Relaxed point defects in Mg3Se2I2 (R-3m)

Each is one defect in a periodic cell, named by the atoms that it adds and removes. Nearby atoms may have rearranged, and its site needn't be the most stable one. Unless it was free, the lattice is the bulk crystal's, which may come from another functional.

One I vacancy (I13Mg21Se14, charge -1), relaxed in r2SCAN+rVV10:
48
Lattice="-9.9184 -3.4358 0 -7.9347 6.8717 0 -1.9837 -1.1453 -13.2476" pbc="T T T"
Mg -5.944 -1.184 -13.228
Mg -13.883 -1.135 -13.214
Mg -9.949 -1.139 -13.231
Mg -15.857 2.279 -13.21
Mg -11.919 2.288 -13.205
Mg -7.909 2.314 -13.225
Se -9.902 -3.415 -11.761
Se -3.988 -0.005 -11.766
Se -9.91 3.413 -11.764
Se -15.824 -0.032 -11.733
Se -11.896 0.043 -11.737
Se -7.941 -0.001 -11.709
Se -13.935 3.415 -11.733
Mg -7.9 -2.313 -10.203
Mg -9.957 1.125 -10.209
Mg -13.88 1.152 -10.221
Mg -5.945 1.194 -10.209
Mg -11.889 -2.816 -9.869
Mg -11.426 4.868 -9.856
Mg -8.413 4.858 -9.838
I -13.822 -1.181 -8.455
I -5.889 -1.102 -8.458
I -7.994 2.339 -8.455
I -11.88 2.37 -8.45
I -9.928 -1.208 -8.449
I -15.927 2.271 -8.444
I -7.936 -0.018 -4.858
I -3.956 -0.018 -4.866
I -13.887 3.423 -4.854
I -9.919 3.427 -4.855
I -5.949 3.415 -4.854
I -9.927 -3.448 -4.846
I -11.901 -0.021 -4.848
Mg -11.911 -2.3 -3.094
Mg -7.931 -2.293 -3.1
Mg -13.883 1.132 -3.1
Mg -9.914 1.141 -3.104
Mg -5.95 1.135 -3.103
Mg -11.904 4.577 -3.105
Mg -7.931 4.567 -3.097
Se -9.92 -1.151 -1.588
Se -5.942 -1.142 -1.591
Se -15.865 2.29 -1.584
Se -11.897 2.287 -1.592
Se -7.926 2.276 -1.583
Se -3.979 2.282 -1.583
Se -9.918 5.716 -1.584
Mg -7.932 6.866 -0.001

One Se vacancy (I14Mg21Se13, charge +2), loosely relaxed in r2SCAN+rVV10:
48
Lattice="-9.9184 -3.4358 0 -7.9347 6.8717 0 -1.9837 -1.1453 -13.2476" pbc="T T T"
Mg -13.91 -1.17 -13.224
Mg -9.921 -1.144 -13.233
Mg -15.837 2.284 -13.225
Mg -7.949 2.328 -13.229
Mg -11.701 -4.454 -13.091
Mg -6.166 -1.023 -13.084
Mg -11.9 2.052 -13.085
Se -3.979 -0.061 -11.795
Se -13.829 3.47 -11.798
Se -9.977 3.488 -11.803
Se -9.839 -3.402 -11.661
Se -11.908 -0.086 -11.654
Se -15.868 0.001 -11.715
Se -8.01 0.062 -11.657
Mg -11.903 4.602 -10.158
Mg -11.88 -2.311 -10.066
Mg -7.927 -2.249 -10.062
Mg -13.904 1.14 -10.121
Mg -9.954 1.153 -10.067
Mg -5.959 1.181 -10.113
Mg -7.925 4.583 -10.122
I -13.878 -1.15 -8.42
I -9.921 -1.131 -8.36
I -5.926 -1.113 -8.419
I -15.86 2.303 -8.425
I -11.925 2.331 -8.438
I -7.964 2.329 -8.411
I -9.922 5.72 -8.414
I -11.875 0.123 -4.961
I -5.852 3.314 -4.968
I -14.021 3.401 -4.96
I -7.936 -0.012 -4.843
I -9.989 -3.469 -4.727
I -3.899 -0.071 -4.73
I -9.9 3.488 -4.741
Mg -11.913 -1.98 -3.27
Mg -12.163 4.41 -3.274
Mg -7.656 4.419 -3.283
Mg -13.89 1.142 -3.152
Mg -7.959 -2.273 -3.114
Mg -9.89 1.15 -3.122
Mg -5.954 1.106 -3.119
Se -9.958 -1.184 -1.559
Se -5.914 -1.148 -1.558
Se -15.902 2.278 -1.582
Se -11.876 2.333 -1.58
Se -7.953 2.328 -1.563
Se -3.944 2.262 -1.579

One Se vacancy (I14Mg21Se13, charge -2), relaxed in r2SCAN+rVV10:
48
Lattice="-9.9184 -3.4358 0 -7.9347 6.8717 0 -1.9837 -1.1453 -13.2476" pbc="T T T"
Mg -10.001 -1.052 -13.223
Mg -15.856 2.303 -13.232
Se -4.021 -0.094 -11.767
Se -10.029 3.453 -11.77
Se -9.972 -3.493 -11.712
Se -15.917 -0.059 -11.68
Se -8.036 0.006 -11.686
Se -11.978 -0.106 -11.632
Se -14.011 3.379 -11.6
Mg -11.953 -2.348 -10.228
Mg -8.029 -2.322 -10.187
Mg -13.929 1.097 -10.167
Mg -10.009 1.126 -10.247
Mg -6.011 1.082 -10.228
Mg -11.962 4.555 -10.203
Mg -8.008 4.582 -10.224
I -8.025 2.293 -8.465
I -13.945 -1.2 -8.429
I -9.976 -1.153 -8.434
I -6.011 -1.157 -8.425
I -15.921 2.248 -8.406
I -11.947 2.271 -8.416
I -9.988 5.71 -8.427
I -9.741 -3.363 -4.971
I -11.804 -0.027 -4.795
I -7.862 0.088 -4.84
I -13.765 3.483 -4.761
I -5.903 3.475 -4.771
I -3.847 0.008 -4.66
I -9.849 3.556 -4.647
Mg -7.884 -2.265 -3.111
Mg -13.748 1.099 -3.087
Mg -9.879 1.204 -3.052
Mg -5.939 1.216 -3.033
Mg -7.918 4.915 -2.917
Mg -1.733 0.817 -2.85
Mg -11.875 4.669 -2.789
Se -9.83 -1.034 -1.573
Se -15.616 2.255 -1.553
Se -6.147 -1.065 -1.516
Se -11.899 2.207 -1.478
Se -3.881 2.151 -1.507
Se -7.978 2.463 -1.53
Mg -10.014 4.036 -0.44
Mg -3.806 -0.308 -0.27
Mg -7.992 6.77 -0.325
Mg -11.896 -0.044 -0.012
Mg -5.925 3.391 -0.025

One Se vacancy (I14Mg21Se13, charge -1, atomic moments summing to 0.3 μB), relaxed in r2SCAN+rVV10:
48
Lattice="-9.9184 -3.4358 0 -7.9347 6.8717 0 -1.9837 -1.1453 -13.2476" pbc="T T T"
Mg -13.866 -1.155 -13.231
Mg -9.987 -1.134 -13.216
Mg -15.84 2.284 -13.238
Mg -7.941 2.267 -13.245
Se -3.979 -0.092 -11.755
Se -9.92 -3.485 -11.711
Se -15.87 -0.047 -11.699
Se -7.933 -0.03 -11.718
Se -13.892 3.394 -11.688
Se -9.952 3.419 -11.728
Se -11.914 -0.129 -11.633
Mg -11.901 -2.333 -10.185
Mg -7.948 -2.323 -10.187
Mg -13.857 1.097 -10.18
Mg -9.955 1.103 -10.217
Mg -5.953 1.101 -10.192
Mg -11.903 4.554 -10.174
Mg -7.95 4.571 -10.194
I -7.964 2.277 -8.454
I -13.899 -1.191 -8.417
I -9.906 -1.165 -8.423
I -5.955 -1.165 -8.433
I -15.862 2.266 -8.436
I -11.896 2.268 -8.424
I -9.926 5.712 -8.422
I -9.903 -3.412 -4.82
I -11.879 -0.001 -4.817
I -7.935 0.044 -4.828
I -3.956 0.014 -4.751
I -13.84 3.472 -4.803
I -5.968 3.464 -4.768
I -9.915 3.509 -4.705
Mg -7.925 -2.289 -3.097
Mg -13.818 1.162 -3.091
Mg -9.917 1.171 -3.063
Mg -5.993 1.193 -3.051
Mg -11.869 -2.345 -3.009
Mg -11.902 4.683 -2.901
Mg -7.947 4.729 -2.938
Se -9.936 -1.148 -1.559
Se -6.106 -1.109 -1.539
Se -3.922 2.244 -1.537
Se -15.715 2.275 -1.534
Se -11.868 2.268 -1.516
Se -7.988 2.34 -1.514
Mg -9.947 4.108 -0.454
Mg -7.975 6.77 -0.179
Mg -3.957 -0.115 -0.119

One interstitial I atom (I15Mg21Se14, charge +1), relaxed in r2SCAN+rVV10:
50
Lattice="-9.9184 -3.4358 0 -7.9347 6.8717 0 -1.9837 -1.1453 -13.2476" pbc="T T T"
Mg -19.826 2.287 -13.228
Se -9.898 -3.378 -11.767
Se -15.83 -0.004 -11.76
Se -11.905 0.111 -11.816
Se -3.983 0.063 -11.772
Se -9.905 3.421 -11.799
Se -13.943 3.453 -11.783
Se -7.915 0.004 -11.728
Mg -11.905 -1.937 -10.333
Mg -12.053 4.504 -10.349
Mg -7.797 4.509 -10.334
Mg -7.946 -2.269 -10.167
Mg -5.906 1.113 -10.193
Mg -13.95 1.169 -10.205
Mg -9.899 1.174 -10.226
I -1.998 -0.982 -9.087
I -11.954 2.277 -8.566
I -9.923 -1.102 -8.456
I -7.88 2.258 -8.545
I -5.9 -1.164 -8.447
I -13.877 -1.116 -8.449
I -15.942 2.307 -8.449
I -9.915 4.61 -6.665
I -11.888 0.002 -4.876
I -7.941 0.017 -4.876
I -13.808 3.463 -4.876
I -5.994 3.496 -4.885
I -9.859 -3.377 -4.76
I -4.016 0.072 -4.787
I -9.897 3.32 -4.244
Mg -13.869 1.167 -3.161
Mg -11.917 -2.273 -3.105
Mg -7.864 -2.267 -3.121
Mg -5.991 1.222 -3.138
Mg -9.916 0.843 -2.992
Mg -12.032 4.701 -2.997
Mg -7.776 4.699 -2.98
Se -5.983 -1.096 -1.568
Se -11.915 2.277 -1.561
Se -7.912 2.274 -1.556
Se -3.981 2.332 -1.6
Se -9.91 -1.209 -1.512
Se -15.806 2.318 -1.544
Se -9.928 5.789 -1.529
Mg -11.925 0.011 -0.071
Mg -9.924 3.487 -0.1
Mg -7.906 0.034 -0.009
Mg -3.98 0.075 -0.047
Mg -5.933 3.406 -0.034
Mg -13.884 3.46 -0.04

One interstitial I atom (I15Mg21Se14, charge -1), loosely relaxed in r2SCAN+rVV10:
50
Lattice="-9.9184 -3.4358 0 -7.9347 6.8717 0 -1.9837 -1.1453 -13.2476" pbc="T T T"
Mg -5.906 -1.178 -13.21
Mg -11.9 2.334 -13.208
Mg -8.013 2.309 -13.236
Mg -9.971 5.668 -13.169
Se -9.871 -3.418 -11.832
Se -11.898 -0.059 -11.836
Se -15.864 0.033 -11.756
Se -7.955 0.028 -11.83
Se -3.972 0.002 -11.7
Se -13.864 3.438 -11.686
Se -9.93 3.433 -11.677
Mg -8.021 -2.364 -10.266
Mg -11.914 -2.18 -10.273
Mg -13.921 1.057 -10.267
Mg -9.777 1.087 -10.272
Mg -17.742 1.164 -10.262
Mg -5.993 1.277 -10.29
Mg -11.936 4.573 -9.634
I -6.352 -0.866 -8.717
I -11.852 1.843 -8.719
I -9.575 5.935 -8.684
I -9.921 -1.162 -8.479
I -13.937 -1.246 -8.445
I -15.711 2.307 -8.431
I -7.993 2.433 -8.44
I -11.993 4.556 -6.843
I -9.971 -3.45 -4.826
I -7.899 -0.062 -4.806
I -11.886 0.042 -4.807
I -5.943 3.423 -4.802
I -3.961 0.158 -4.593
I -9.772 3.355 -4.604
I -14.031 3.315 -4.541
Mg -11.888 4.574 -3.105
Mg -8.004 -2.304 -3.016
Mg -11.871 -2.243 -3.029
Mg -13.889 1.064 -2.968
Mg -9.895 1.089 -3.028
Mg -5.994 1.186 -3.016
Mg -7.872 4.617 -3.024
Se -9.918 -1.177 -1.553
Se -5.924 -1.13 -1.544
Se -15.917 2.273 -1.462
Se -11.881 2.288 -1.507
Se -7.925 2.277 -1.517
Se -3.961 2.325 -1.468
Se -9.912 5.732 -1.519
Mg -7.901 0 -0.055
Mg -11.885 -0.04 -0.004
Mg -13.821 3.503 -0.039

One interstitial Se atom (I14Mg21Se15, charge -2), loosely relaxed in r2SCAN+rVV10:
50
Lattice="-9.9184 -3.4358 0 -7.9347 6.8717 0 -1.9837 -1.1453 -13.2476" pbc="T T T"
Mg -5.991 -1.209 -13.199
Mg -9.929 -1.127 -13.21
Se -9.791 2.93 -12.007
Se -9.42 -3.267 -11.903
Se -4.567 0.416 -11.904
Se -11.997 -0.107 -11.685
Se -7.98 -0.051 -11.729
Se -15.935 0.214 -11.678
Se -13.609 3.467 -11.603
Se -2.139 -1.076 -10.852
Mg -9.951 1.058 -10.283
Mg -7.788 -2.275 -10.245
Mg -13.912 1.173 -10.194
Mg -6.138 1.309 -10.209
Mg -17.833 1.353 -10.134
Mg -12.098 -2.193 -9.999
Mg -11.865 4.602 -9.655
I -9.938 -1.182 -8.477
I -8.05 2.386 -8.481
I -14.016 -1.084 -8.352
I -6.042 -1.031 -8.358
I -11.891 2.171 -8.353
I -15.857 2.366 -8.384
I -9.968 5.69 -7.562
I -6.011 3.445 -4.963
I -11.878 -0.053 -4.855
I -7.927 -0.092 -4.92
I -13.844 3.418 -4.878
I -9.881 -3.441 -4.757
I -3.966 0.041 -4.814
I -9.909 3.348 -4.758
Mg -13.921 1.13 -3.202
Mg -5.963 1.147 -3.174
Mg -9.869 1.031 -3.094
Mg -7.905 4.533 -3.06
Mg -11.855 4.607 -3.127
Mg -11.885 -2.308 -3.035
Mg -7.902 -2.302 -3.043
Se -5.826 -1.14 -1.67
Se -7.93 2.143 -1.685
Se -4.027 2.382 -1.744
Se -15.818 2.267 -1.623
Se -11.873 2.288 -1.573
Se -9.891 5.727 -1.556
Se -9.901 -1.2 -1.516
Mg -7.82 6.668 -0.066
Mg -12.003 0.107 -0.036
Mg -5.773 3.321 -0.007
Mg -9.871 3.351 -0.007
Mg -13.7 3.497 -0.016

One interstitial Se atom (I14Mg21Se15, charge -1, atomic moments summing to 0.6 μB), relaxed in r2SCAN+rVV10:
50
Lattice="-9.9184 -3.4358 0 -7.9347 6.8717 0 -1.9837 -1.1453 -13.2476" pbc="T T T"
Mg -9.972 -1.171 -13.183
Mg -7.769 2.143 -13.171
Mg -15.783 2.322 -13.211
Mg -11.786 2.263 -13.192
Se -4.88 0.528 -12.11
Se -9.599 -3.363 -11.684
Se -8.073 -0.112 -11.689
Se -15.95 0.196 -11.662
Se -9.735 3.122 -11.722
Se -11.95 -0.076 -11.648
Se -13.681 3.412 -11.643
Se -2.786 -0.697 -11.211
Mg -7.76 -2.325 -10.157
Mg -9.885 1.037 -10.159
Mg -13.908 1.092 -10.166
Mg -8.066 4.715 -10.187
Mg -6.073 1.255 -10.054
Mg -11.674 -2.275 -9.91
Mg -11.767 4.369 -9.883
I -13.84 -1.19 -8.414
I -5.845 -1.131 -8.414
I -15.781 2.284 -8.394
I -7.937 2.305 -8.365
I -9.768 -1.152 -8.29
I -11.849 2.133 -8.315
I -9.711 5.624 -7.989
I -6.012 3.469 -4.984
I -11.861 -0.027 -4.851
I -7.917 -0.036 -4.852
I -3.936 -0.014 -4.861
I -13.867 3.443 -4.875
I -9.921 -3.431 -4.775
I -9.915 3.399 -4.802
Mg -13.916 1.148 -3.229
Mg -5.959 1.201 -3.187
Mg -7.933 -2.305 -3.081
Mg -9.885 1.116 -3.075
Mg -7.912 4.545 -3.087
Mg -11.876 4.603 -3.12
Mg -11.931 -2.277 -3.034
Se -4.087 2.413 -1.8
Se -5.919 -1.165 -1.613
Se -7.938 2.246 -1.589
Se -15.824 2.283 -1.611
Se -11.878 2.336 -1.575
Se -9.915 -1.153 -1.516
Se -9.905 5.731 -1.538
Mg -17.688 3.304 -0.166
Mg -11.914 0.219 -0.067
Mg -4.087 -0.198 -0.019

I in place of one Mg atom (I15Mg20Se14, charge +1), loosely relaxed in r2SCAN+rVV10:
49
Lattice="-9.9184 -3.4358 0 -7.9347 6.8717 0 -1.9837 -1.1453 -13.2476" pbc="T T T"
Mg -13.981 -1.149 -13.186
Mg -5.98 -1.099 -13.193
Se -9.948 -3.405 -11.696
Se -11.951 0.011 -11.688
Se -8.056 0.03 -11.662
Se -15.941 0.094 -11.687
Se -13.913 3.486 -11.696
Se -9.921 3.47 -11.711
Se -4.34 0.215 -11.446
Mg -12.088 -2.237 -10.099
Mg -9.998 1.004 -10.053
Mg -13.935 1.172 -10.145
Mg -7.949 4.624 -10.099
Mg -12.025 4.717 -10.107
Mg -7.806 -2.166 -10.036
Mg -6.074 1.278 -9.956
I -11.932 2.355 -8.479
I -9.963 -1.19 -8.388
I -8.067 2.346 -8.377
I -15.901 2.354 -8.422
I -9.98 5.774 -8.435
I -13.922 -1.018 -8.302
I -5.994 -1.068 -8.24
I -5.915 3.32 -4.955
I -13.849 3.365 -5.011
I -11.783 -0.053 -4.876
I -9.869 3.489 -4.863
I -9.855 -3.487 -4.823
I -7.902 -0.056 -4.778
I -3.935 -0.056 -4.832
Mg -13.767 1.018 -3.302
Mg -11.885 -2.33 -3.155
Mg -9.841 1.291 -3.203
Mg -12.032 4.462 -3.22
Mg -7.75 4.535 -3.154
Mg -7.817 -2.42 -3.148
Mg -5.903 1.125 -3.112
Se -15.497 2.08 -1.814
Se -5.925 -1.19 -1.563
Se -3.896 2.203 -1.571
Se -11.783 2.266 -1.595
Se -7.886 2.286 -1.57
Se -9.888 5.701 -1.562
Se -9.916 -1.171 -1.544
Mg -13.858 3.395 -0.066
Mg -5.857 3.447 -0.071
I -9.918 -3.436 -0.013
Mg -7.922 0.058 0.001
Mg -9.932 3.386 -0.013

I in place of one Mg atom (I15Mg20Se14, charge +3), loosely relaxed in r2SCAN+rVV10:
49
Lattice="-9.9184 -3.4358 0 -7.9347 6.8717 0 -1.9837 -1.1453 -13.2476" pbc="T T T"
Mg -13.934 -1.081 -13.245
Mg -15.781 2.301 -13.246
Se -9.907 -3.425 -11.677
Se -15.882 0.001 -11.693
Se -11.888 -0.005 -11.685
Se -3.963 0.004 -11.681
Se -13.875 3.475 -11.695
Se -9.9 3.464 -11.69
Se -7.946 0.018 -11.64
Mg -13.888 1.154 -10.134
Mg -11.909 -2.241 -10.036
Mg -7.758 -2.213 -9.997
Mg -9.953 0.967 -9.982
Mg -6.102 1.287 -9.98
Mg -11.927 4.577 -10.034
Mg -7.903 4.595 -10.042
I -13.902 -1.104 -8.407
I -15.842 2.322 -8.414
I -11.909 2.288 -8.416
I -9.928 5.756 -8.41
I -9.877 -1.222 -8.34
I -5.896 -1.048 -8.336
I -8.032 2.341 -8.337
I -11.805 -0.044 -4.918
I -13.946 3.342 -4.917
I -5.939 3.4 -4.853
I -9.959 3.513 -4.91
I -9.91 -3.457 -4.842
I -7.929 0.012 -4.837
I -3.998 -0.018 -4.84
Mg -13.74 1.009 -3.276
Mg -9.886 1.326 -3.273
Mg -12.081 4.508 -3.261
Mg -11.934 -2.297 -3.214
Mg -7.911 -2.281 -3.22
Mg -7.927 4.538 -3.221
Mg -5.951 1.143 -3.122
Se -9.937 -1.163 -1.569
Se -5.962 -1.178 -1.562
Se -15.871 2.291 -1.576
Se -11.891 2.278 -1.618
Se -7.949 2.302 -1.574
Se -3.955 2.293 -1.565
Se -9.932 5.721 -1.581
I -9.922 -3.432 -0.012
Mg -4.056 -0.006 -0.013
Mg -7.904 0.08 -0.007
Mg -9.95 3.362 -0.004
Mg -5.904 3.375 -0.015

I in place of one Mg atom (I15Mg20Se14, charge -1), relaxed in r2SCAN+rVV10:
49
Lattice="-9.9184 -3.4358 0 -7.9347 6.8717 0 -1.9837 -1.1453 -13.2476" pbc="T T T"
Mg -5.86 -1.221 -13.233
Mg -15.924 2.31 -13.218
Mg -11.897 2.294 -13.193
Mg -8.022 2.294 -13.161
Mg -14.238 -1.151 -13.058
Mg -9.875 -1.031 -13.088
Se -7.902 0.05 -11.694
Se -9.931 3.418 -11.655
Se -13.888 3.458 -11.668
Se -9.796 -3.289 -11.584
Se -15.936 0.093 -11.612
Se -4.066 0.091 -11.612
Se -11.926 0.151 -11.516
Mg -11.905 -2.24 -10.203
Mg -11.88 4.639 -10.211
Mg -8.039 4.683 -10.198
Mg -7.941 -2.239 -10.094
Mg -5.937 1.172 -10.085
Mg -9.944 1.26 -10.102
Mg -13.872 1.226 -10.046
I -13.874 -1.09 -8.353
I -9.935 -1.058 -8.368
I -5.967 -1.115 -8.376
I -15.899 2.317 -8.375
I -7.921 2.361 -8.397
I -9.942 5.804 -8.414
I -11.913 2.414 -8.329
I -13.779 3.211 -4.994
I -9.895 3.386 -4.975
I -4.047 -0.142 -4.93
I -17.814 3.239 -4.922
I -5.933 3.265 -4.876
I -11.828 -0.24 -4.816
I -7.947 -0.153 -4.778
Mg -7.673 -2.564 -3.28
Mg -9.903 1.268 -3.273
Mg -2.089 0.792 -3.158
Mg -13.765 0.901 -3.142
Mg -11.989 4.457 -3.133
Mg -7.905 4.475 -3.082
Mg -5.961 1.069 -3.043
Se -15.608 1.938 -1.657
Se -10.137 5.45 -1.687
Se -6.042 -1.213 -1.572
Se -3.911 2.09 -1.586
Se -11.965 2.276 -1.564
Se -7.891 2.309 -1.563
I -9.588 -2.682 -1.27
Se -10.173 -0.23 -1.219

I in place of one Mg atom (I15Mg20Se14, charge -3), loosely relaxed in r2SCAN+rVV10:
49
Lattice="-9.9184 -3.4358 0 -7.9347 6.8717 0 -1.9837 -1.1453 -13.2476" pbc="T T T"
Mg -5.934 -1.197 -13.238
Se -15.858 0.039 -11.659
Se -11.936 -0.018 -11.664
Se -7.941 -0.005 -11.706
Se -13.86 3.407 -11.654
Se -4.165 0.109 -11.56
Se -9.909 3.198 -11.552
Se -9.708 -3.315 -11.519
Mg -11.918 -2.332 -10.26
Mg -11.854 4.597 -10.27
Mg -7.973 4.612 -10.258
Mg -7.866 -2.26 -10.093
Mg -13.891 1.147 -10.129
Mg -9.92 1.082 -10.115
Mg -6.003 1.176 -10.122
I -5.932 -1.151 -8.366
I -13.858 -1.126 -8.389
I -9.927 -1.131 -8.355
I -15.886 2.262 -8.358
I -11.925 2.323 -8.398
I -7.921 2.319 -8.375
I -9.919 5.745 -8.443
I -11.818 -0.079 -5.013
I -13.975 3.396 -4.977
I -9.925 3.557 -5.002
I -7.91 -0.029 -4.859
I -3.97 0.036 -4.858
I -5.997 3.408 -4.86
I -9.922 -3.455 -4.653
Mg -13.646 0.953 -3.32
Mg -9.876 1.454 -3.313
Mg -12.179 4.493 -3.27
Mg -5.962 1.149 -3.126
Mg -8.171 -2.358 -2.693
Mg -1.831 1.001 -2.708
Mg -7.846 4.803 -2.683
Se -9.982 -0.5 -1.815
Se -15.288 1.944 -1.775
Se -10.461 5.448 -1.756
Se -11.897 2.321 -1.551
Se -7.863 2.416 -1.555
Se -6.139 -1.134 -1.549
Se -3.919 2.142 -1.541
I -17.786 3.435 -0.582
Mg -11.918 0.012 -0.06
Mg -13.902 3.43 -0.055
Mg -9.926 3.453 -0.058
Mg -8.039 -0.016 -0.01
Mg -5.905 3.468 -0.002

I in place of one Mg atom (I15Mg20Se14, charge +2, atomic moments summing to 0.7 μB), relaxed in r2SCAN+rVV10:
49
Lattice="-9.9184 -3.4358 0 -7.9347 6.8717 0 -1.9837 -1.1453 -13.2476" pbc="T T T"
Mg -13.962 -1.108 -13.214
Mg -6.015 -1.122 -13.222
Se -9.936 -3.418 -11.691
Se -11.924 0 -11.684
Se -15.915 0.051 -11.687
Se -13.9 3.482 -11.691
Se -9.921 3.475 -11.702
Se -8.009 0.022 -11.65
Se -4.19 0.134 -11.545
Mg -12.009 -2.231 -10.063
Mg -13.918 1.166 -10.136
Mg -7.931 4.61 -10.074
Mg -11.986 4.653 -10.066
Mg -7.79 -2.185 -10.012
Mg -9.975 0.99 -10.022
Mg -6.054 1.262 -9.996
I -11.922 2.318 -8.453
I -9.934 -1.205 -8.369
I -15.882 2.344 -8.415
I -8.041 2.34 -8.375
I -9.954 5.771 -8.427
I -13.915 -1.051 -8.342
I -5.953 -1.056 -8.277
I -13.884 3.349 -4.976
I -11.796 -0.043 -4.882
I -5.927 3.348 -4.917
I -9.904 3.502 -4.888
I -9.886 -3.476 -4.829
I -7.921 -0.019 -4.806
I -3.953 -0.043 -4.839
Mg -13.784 1.032 -3.261
Mg -7.851 -2.356 -3.191
Mg -11.906 -2.312 -3.184
Mg -9.863 1.308 -3.236
Mg -12.048 4.482 -3.245
Mg -7.829 4.527 -3.194
Mg -5.921 1.13 -3.12
Se -15.647 2.162 -1.712
Se -9.917 -1.177 -1.556
Se -5.938 -1.186 -1.564
Se -3.922 2.244 -1.568
Se -11.829 2.273 -1.608
Se -7.915 2.296 -1.572
Se -9.901 5.715 -1.568
I -9.92 -3.432 -0.004
Mg -7.913 0.065 -0.004
Mg -13.822 3.417 -0.034
Mg -9.941 3.376 -0.005
Mg -5.875 3.404 -0.042

I in place of one Mg atom (I15Mg20Se14, charge -2, atomic moments summing to 0.7 μB), loosely relaxed in r2SCAN+rVV10:
49
Lattice="-9.9184 -3.4358 0 -7.9347 6.8717 0 -1.9837 -1.1453 -13.2476" pbc="T T T"
Mg -9.964 -1.13 -13.241
Mg -5.987 -1.145 -13.187
Mg -11.884 2.251 -13.237
Mg -7.903 2.373 -13.237
Se -9.825 -3.375 -11.651
Se -15.878 0.028 -11.677
Se -11.954 -0.028 -11.658
Se -7.976 -0.017 -11.696
Se -13.889 3.392 -11.651
Se -4.211 0.117 -11.532
Se -9.929 3.163 -11.522
Mg -11.956 -2.346 -10.239
Mg -7.935 -2.302 -10.158
Mg -11.892 4.584 -10.228
Mg -7.996 4.587 -10.247
Mg -13.911 1.132 -10.113
Mg -9.944 1.067 -10.068
Mg -6.029 1.18 -10.075
I -9.949 -1.164 -8.382
I -5.986 -1.171 -8.394
I -13.887 -1.129 -8.363
I -15.924 2.268 -8.39
I -11.948 2.292 -8.378
I -7.957 2.292 -8.356
I -9.951 5.729 -8.442
I -11.806 -0.037 -4.953
I -13.929 3.419 -4.986
I -7.865 0.01 -4.874
I -5.949 3.414 -4.854
I -9.883 3.534 -4.925
I -3.941 0.048 -4.835
I -9.915 -3.438 -4.684
Mg -9.828 1.402 -3.258
Mg -12.124 4.508 -3.282
Mg -13.651 1.026 -3.249
Mg -5.924 1.167 -3.1
Mg -11.786 -2.3 -2.872
Mg -8.005 -2.282 -2.925
Mg -7.774 4.706 -2.876
Se -9.873 -0.6 -1.775
Se -15.338 2.099 -1.754
Se -6.044 -1.115 -1.572
Se -11.831 2.323 -1.589
Se -7.831 2.426 -1.557
Se -10.409 5.471 -1.639
Se -3.889 2.209 -1.539
I -8.119 6.74 -0.6
Mg -11.877 -0.023 -0.024
Mg -13.848 3.437 -0.026

Se in place of one I atom (I13Mg21Se15, charge -1), loosely relaxed in r2SCAN+rVV10:
49
Lattice="-9.9184 -3.4358 0 -7.9347 6.8717 0 -1.9837 -1.1453 -13.2476" pbc="T T T"
Mg -5.944 -1.162 -13.231
Mg -13.896 -1.136 -13.214
Mg -9.932 -1.149 -13.235
Mg -15.856 2.297 -13.214
Mg -11.9 2.27 -13.21
Mg -7.929 2.3 -13.233
Mg -9.916 5.725 -13.238
Se -9.896 -3.419 -11.752
Se -3.992 0.014 -11.754
Se -15.88 0.01 -11.703
Se -11.903 -0.02 -11.693
Se -7.934 -0.002 -11.715
Se -13.872 3.435 -11.699
Se -9.916 3.408 -11.747
Mg -7.923 -2.294 -10.158
Mg -9.931 1.144 -10.156
Mg -5.947 1.167 -10.157
Mg -13.886 1.151 -10.149
Mg -11.903 -2.487 -10.014
Mg -11.713 4.694 -10.006
Mg -8.115 4.694 -10.008
Se -9.913 5.746 -8.616
I -13.877 -1.134 -8.421
I -9.913 -1.136 -8.437
I -5.946 -1.129 -8.435
I -15.868 2.313 -8.422
I -11.893 2.298 -8.422
I -7.953 2.306 -8.434
I -3.959 -0.018 -4.86
I -9.921 -3.456 -4.849
I -11.896 -0.018 -4.837
I -7.934 -0.02 -4.842
I -13.889 3.422 -4.834
I -9.91 3.417 -4.846
I -5.961 3.416 -4.842
Mg -11.904 -2.306 -3.101
Mg -7.943 -2.303 -3.098
Mg -13.888 1.133 -3.097
Mg -9.914 1.141 -3.102
Mg -5.938 1.13 -3.109
Mg -11.893 4.579 -3.106
Mg -7.937 4.573 -3.1
Se -9.922 -1.149 -1.577
Se -5.934 -1.147 -1.577
Se -15.869 2.285 -1.576
Se -11.899 2.286 -1.555
Se -7.931 2.268 -1.577
Se -3.978 2.295 -1.572
Se -9.915 5.718 -1.571

Se in place of one Mg atom (I14Mg20Se15, charge +2), loosely relaxed in r2SCAN+rVV10:
49
Lattice="-9.9184 -3.4358 0 -7.9347 6.8717 0 -1.9837 -1.1453 -13.2476" pbc="T T T"
Mg -13.906 -1.114 -13.243
Se -9.975 -3.462 -11.729
Se -15.867 -0.016 -11.701
Se -11.886 0.016 -11.692
Se -7.946 0.017 -11.663
Se -3.893 -0.037 -11.739
Se -13.897 3.465 -11.703
Se -9.905 3.525 -11.74
Mg -13.888 1.154 -10.151
Mg -11.905 -2.275 -10.093
Mg -11.899 4.588 -10.095
Mg -7.931 4.602 -10.099
Mg -7.801 -2.227 -10.05
Mg -9.944 1.01 -10.036
Mg -6.078 1.262 -10.028
I -9.891 -1.198 -8.384
I -13.886 -1.119 -8.428
I -5.91 -1.072 -8.385
I -15.856 2.314 -8.437
I -11.9 2.296 -8.437
I -8.022 2.341 -8.369
I -9.922 5.748 -8.405
I -9.907 -3.454 -4.851
I -11.837 -0.042 -4.877
I -13.939 3.364 -4.882
I -9.94 3.5 -4.872
I -7.933 -0.007 -4.822
I -3.984 -0.011 -4.821
I -5.945 3.419 -4.83
Mg -11.906 -2.305 -3.159
Mg -7.938 -2.297 -3.158
Mg -13.776 1.045 -3.217
Mg -9.896 1.286 -3.223
Mg -12.041 4.523 -3.211
Mg -7.927 4.572 -3.161
Mg -5.951 1.143 -3.107
Se -5.942 -1.168 -1.554
Se -11.89 2.282 -1.59
Se -7.951 2.28 -1.565
Se -3.969 2.308 -1.555
Se -9.934 -1.232 -1.51
Se -15.926 2.323 -1.53
Se -9.863 5.761 -1.525
Se -9.919 -3.434 -0.005
Mg -7.923 0.038 -0.009
Mg -4.01 -0.002 -0.013
Mg -13.85 3.441 0.001
Mg -9.929 3.405 -0.001
Mg -5.933 3.414 -0.016
